Relaxed point defects in Te2MoO7 (Pmn21)

Each is one defect in a periodic cell, named by the atoms that it adds and removes. Nearby atoms may have rearranged, and its site needn't be the most stable one. Unless it was free, the lattice is the bulk crystal's, which may come from another functional.

One interstitial Co atom (CoMo8O56Te16, charge +3, atomic moments summing to 3.9 μB), loosely relaxed in r2SCAN+rVV10:
81
Lattice="8.3095 -7.6742 0 -8.3095 -7.6742 0 0 -7.6742 -9.6924" pbc="T T T"
Te -1.747 -14.104 -9.612
Te 1.765 -14.114 -9.625
O -4.18 -12.86 -9.58
O 4.188 -12.866 -9.591
O 0.01 -22.096 -8.983
O 0.01 -14.516 -8.891
O -4.271 -17.697 -8.64
O 4.268 -17.702 -8.625
O -1.507 -19.944 -8.527
O 1.525 -19.942 -8.544
O -1.404 -12.074 -8.461
O 1.439 -12.092 -8.469
O -5.732 -14.845 -8.172
O 5.764 -14.841 -8.147
O -2.451 -14.778 -7.991
O 2.482 -14.774 -8.003
Mo 0.012 -19.623 -7.639
Mo 0.022 -11.904 -7.449
Te -2.495 -9.063 -7.402
Te 2.523 -9.07 -7.445
Te -2.377 -16.68 -7.276
Te 2.397 -16.668 -7.275
O 0.009 -17.938 -7.241
O 0.022 -10.301 -6.62
O -4.162 -16.251 -6.532
O 4.174 -16.249 -6.516
O 0.004 -13.216 -6.268
O -5.624 -10.859 -6.153
O -2.707 -10.869 -6.163
O 2.718 -10.863 -6.189
O 5.633 -10.863 -6.151
O 0.025 -5.291 -6.162
O 1.635 -8.32 -5.752
O -1.623 -8.315 -5.715
O -1.647 -16.07 -5.641
O 1.661 -16.053 -5.642
Mo -4.169 -11.141 -5.172
Mo 4.169 -11.133 -5.176
Co 0.044 -9.021 -5.156
Te -1.742 -14.213 -4.882
Te 1.739 -14.199 -4.877
Te -1.793 -6.321 -4.856
Te 1.826 -6.287 -4.825
O -4.24 -12.815 -4.697
O 4.214 -12.796 -4.691
O 0.015 -6.97 -4.215
O -0.001 -14.627 -4.111
O -1.465 -12.306 -3.823
O 1.426 -12.276 -3.832
O -4.161 -10.012 -3.787
O 4.146 -10 -3.788
O -1.446 -4.598 -3.755
O 1.47 -4.598 -3.758
O -0.046 -9.83 -3.424
O -2.527 -7.051 -3.263
O 2.546 -7.058 -3.252
O -2.494 -14.822 -3.244
O 2.485 -14.805 -3.234
Mo -0.023 -11.653 -3.043
Mo 0.003 -4.262 -2.74
Te -5.956 -8.937 -2.425
Te -2.514 -8.869 -2.409
Te 2.514 -8.89 -2.404
Te 5.954 -8.946 -2.419
O 0.001 -2.607 -2.285
O -4.231 -8.49 -1.622
O 4.226 -8.5 -1.616
O -0.01 -12.159 -1.397
O -0.001 -5.349 -1.367
O -5.623 -10.949 -1.332
O 5.626 -10.943 -1.315
O -2.729 -10.823 -1.298
O 2.729 -10.814 -1.295
O -6.706 -8.294 -0.808
O 6.704 -8.291 -0.805
O -1.707 -8.216 -0.799
O 1.706 -8.23 -0.794
Mo -4.178 -11.193 -0.356
Mo 4.177 -11.185 -0.341
Te -6.52 -6.42 -0.025
Te 6.533 -6.424 -0.012

One interstitial Co atom (CoMo8O56Te16, charge +1, atomic moments summing to 2 μB), loosely relaxed in r2SCAN+rVV10:
81
Lattice="8.3095 -7.6742 0 -8.3095 -7.6742 0 0 -7.6742 -9.6924" pbc="T T T"
Te -1.756 -14.067 -9.665
Te 1.766 -14.064 -9.658
O -4.189 -12.828 -9.579
O 4.201 -12.832 -9.583
O 0.002 -22.133 -8.977
O 0.003 -14.458 -8.912
O -1.491 -19.897 -8.567
O 1.495 -19.899 -8.568
O -4.202 -17.701 -8.628
O 4.217 -17.693 -8.63
O -1.457 -12.129 -8.513
O 1.461 -12.127 -8.517
O -5.79 -14.789 -8.129
O -2.477 -14.766 -8.058
O 5.791 -14.794 -8.14
O 2.482 -14.757 -8.048
Mo 0.002 -19.589 -7.641
Mo 0.003 -11.98 -7.509
Te -2.441 -8.988 -7.36
Te 2.448 -8.989 -7.356
Te -2.397 -16.648 -7.276
Te 2.407 -16.643 -7.272
O 0.005 -17.913 -7.214
O 0.006 -10.415 -6.694
O -4.173 -16.205 -6.526
O 4.182 -16.202 -6.525
O 0.005 -13.253 -6.267
O -5.6 -10.851 -6.184
O 5.609 -10.855 -6.182
O 0.002 -5.313 -6.202
O -2.689 -10.824 -6.145
O 2.698 -10.825 -6.149
O -1.587 -8.287 -5.731
O 1.6 -8.291 -5.727
O -1.661 -16.036 -5.646
O 1.671 -16.035 -5.64
Mo -4.156 -11.136 -5.177
Mo 4.163 -11.134 -5.177
Co 0.003 -9.384 -5.017
Te -1.742 -14.148 -4.86
Te 1.747 -14.148 -4.853
Te -1.76 -6.355 -4.887
Te 1.77 -6.356 -4.882
O -4.177 -12.803 -4.719
O 4.182 -12.798 -4.712
O 0.002 -14.601 -4.083
O 0.004 -6.857 -4.137
O -1.473 -12.304 -3.802
O 1.476 -12.3 -3.803
O -4.177 -10.017 -3.783
O 4.179 -10.008 -3.786
O -1.464 -4.555 -3.785
O 1.474 -4.556 -3.787
O -2.518 -7.059 -3.285
O 2.526 -7.059 -3.279
O -2.503 -14.802 -3.231
O 2.499 -14.798 -3.218
O 0.002 -9.969 -3.143
Mo 0.001 -11.788 -2.905
Mo 0.005 -4.264 -2.79
Te -5.919 -8.944 -2.423
Te -2.45 -8.88 -2.435
Te 2.459 -8.881 -2.43
Te 5.926 -8.944 -2.433
O 0.007 -2.615 -2.304
O -4.18 -8.501 -1.634
O 4.191 -8.503 -1.634
O 0.003 -5.368 -1.408
O 0.001 -12.596 -1.334
O -5.577 -10.893 -1.318
O 5.588 -10.896 -1.323
O -2.659 -10.815 -1.293
O 2.671 -10.815 -1.288
O -6.666 -8.284 -0.802
O 6.682 -8.28 -0.816
O -1.643 -8.209 -0.842
O 1.661 -8.209 -0.832
Mo -4.124 -11.156 -0.342
Mo 4.139 -11.154 -0.341
Te -6.543 -6.409 -0.029
Te 6.549 -6.41 -0.037

One interstitial Co atom (CoMo8O56Te16, charge +2, atomic moments summing to 2.9 μB), loosely relaxed in r2SCAN+rVV10:
81
Lattice="8.3095 -7.6742 0 -8.3095 -7.6742 0 0 -7.6742 -9.6924" pbc="T T T"
Te -1.747 -14.103 -9.663
Te 1.758 -14.104 -9.673
O -4.147 -12.793 -9.58
O 4.155 -12.8 -9.587
O 0.005 -22.221 -8.924
O 0.008 -14.512 -8.926
O -4.178 -17.667 -8.681
O 4.182 -17.66 -8.679
O -1.462 -19.913 -8.547
O 1.468 -19.917 -8.54
O -1.414 -12.093 -8.515
O 1.423 -12.083 -8.519
O -5.736 -14.823 -8.133
O 5.752 -14.822 -8.128
O -2.455 -14.752 -8.035
O 2.476 -14.752 -8.047
Mo 0.001 -19.556 -7.595
Mo 0.006 -11.877 -7.501
Te -2.561 -9.02 -7.416
Te 2.568 -9.021 -7.423
Te -2.304 -16.628 -7.262
Te 2.314 -16.619 -7.266
O 0.001 -17.849 -7.215
O 0.003 -10.247 -6.746
O -4.088 -16.249 -6.535
O 4.095 -16.241 -6.533
O 0.009 -13.151 -6.267
O -2.784 -10.917 -6.232
O 2.786 -10.918 -6.233
O -5.696 -10.835 -6.136
O 5.702 -10.837 -6.137
O -0.007 -5.228 -6.143
O -1.804 -8.354 -5.696
O 1.815 -8.353 -5.703
O -1.603 -15.96 -5.634
O 1.606 -15.948 -5.643
Co 0.007 -8.874 -5.407
Mo -4.212 -11.15 -5.204
Mo 4.213 -11.14 -5.203
Te -1.741 -14.097 -4.855
Te 1.751 -14.089 -4.853
Te -1.842 -6.355 -4.853
Te 1.864 -6.352 -4.858
O -4.267 -12.831 -4.719
O 4.265 -12.811 -4.702
O 0.007 -7.114 -4.378
O 0.005 -14.477 -4.059
O -1.459 -12.181 -3.783
O 1.456 -12.174 -3.782
O -4.138 -10.026 -3.822
O 4.135 -10.006 -3.825
O -1.429 -4.638 -3.749
O 1.449 -4.64 -3.749
O -2.498 -14.753 -3.231
O 2.507 -14.75 -3.231
O -2.49 -7.067 -3.234
O 2.514 -7.072 -3.245
Mo -0.002 -11.889 -2.791
Mo 0.009 -4.238 -2.752
Te -5.909 -8.916 -2.457
Te 5.917 -8.919 -2.456
O -0.004 -10.191 -2.402
Te -2.424 -8.946 -2.421
Te 2.436 -8.949 -2.429
O 0.006 -2.559 -2.365
O -4.167 -8.534 -1.662
O 4.174 -8.536 -1.661
O 0.001 -12.965 -1.371
O -5.619 -10.889 -1.353
O 5.625 -10.889 -1.352
O 0.004 -5.305 -1.353
O -2.682 -10.839 -1.344
O 2.689 -10.836 -1.343
O -6.664 -8.285 -0.833
O 6.67 -8.289 -0.83
O -1.68 -8.245 -0.806
O 1.685 -8.24 -0.817
Mo -4.159 -11.145 -0.383
Mo 4.165 -11.14 -0.38
Te -6.564 -6.434 -0.01
Te 6.573 -6.438 -0.01

One interstitial Co atom (CoMo8O56Te16, charge +4, atomic moments summing to 4.8 μB), loosely relaxed in r2SCAN+rVV10:
81
Lattice="8.3095 -7.6742 0 -8.3095 -7.6742 0 0 -7.6742 -9.6924" pbc="T T T"
Te -1.751 -14.115 -9.614
Te 1.758 -14.122 -9.618
O -4.173 -12.866 -9.587
O 4.185 -12.869 -9.59
O 0.005 -22.111 -8.996
O 0.004 -14.53 -8.89
O -4.301 -17.696 -8.621
O 4.315 -17.689 -8.614
O -1.515 -19.976 -8.517
O 1.525 -19.972 -8.521
O -1.407 -12.055 -8.459
O 1.414 -12.052 -8.455
O -5.732 -14.865 -8.181
O 5.745 -14.87 -8.17
O -2.457 -14.773 -7.986
O 2.468 -14.789 -7.996
Mo 0.006 -19.626 -7.637
Mo 0.003 -11.846 -7.446
Te -2.523 -9.076 -7.415
Te 2.521 -9.073 -7.432
O 0.009 -17.934 -7.267
Te -2.378 -16.667 -7.277
Te 2.378 -16.679 -7.273
O 0.003 -10.208 -6.625
O -4.163 -16.253 -6.524
O 4.161 -16.257 -6.514
O 0.004 -13.147 -6.257
O -2.702 -10.869 -6.179
O 2.714 -10.874 -6.169
O -5.629 -10.855 -6.137
O 5.632 -10.853 -6.143
O 0.006 -5.264 -6.138
O 1.641 -8.302 -5.751
O -1.641 -8.311 -5.747
O -1.646 -16.061 -5.643
O 1.643 -16.061 -5.647
Mo 4.176 -11.155 -5.178
Mo -4.164 -11.146 -5.177
Co 0.001 -8.958 -5.172
Te -1.738 -14.21 -4.887
Te 1.746 -14.209 -4.889
Te -1.833 -6.278 -4.82
Te 1.826 -6.289 -4.833
O -4.239 -12.821 -4.709
O 4.272 -12.841 -4.72
O 0.003 -7.003 -4.249
O 0.005 -14.621 -4.117
O -1.437 -12.312 -3.775
O 1.448 -12.306 -3.779
O -4.131 -10.028 -3.785
O 4.145 -10.038 -3.784
O -1.459 -4.612 -3.749
O 1.464 -4.616 -3.747
O -0.003 -9.812 -3.551
O 2.5 -14.824 -3.253
O 2.548 -7.068 -3.264
O -2.488 -14.825 -3.249
O -2.536 -7.058 -3.247
Mo 0.005 -11.625 -3.038
Mo 0.005 -4.269 -2.729
Te -5.957 -8.946 -2.436
Te -2.515 -8.892 -2.395
Te 2.524 -8.892 -2.406
Te 5.965 -8.945 -2.433
O 0.005 -2.618 -2.276
O -4.233 -8.509 -1.622
O 4.237 -8.508 -1.626
O 0.007 -12.047 -1.372
O 0.004 -5.359 -1.366
O -5.629 -10.962 -1.326
O 5.64 -10.964 -1.322
O -2.738 -10.809 -1.278
O 2.752 -10.81 -1.276
O -6.708 -8.292 -0.826
O 6.709 -8.295 -0.817
O -1.719 -8.222 -0.781
O 1.72 -8.222 -0.795
Mo -4.193 -11.197 -0.344
Mo 4.203 -11.196 -0.34
Te -6.524 -6.431 -0.025
Te 6.532 -6.43 -0.019
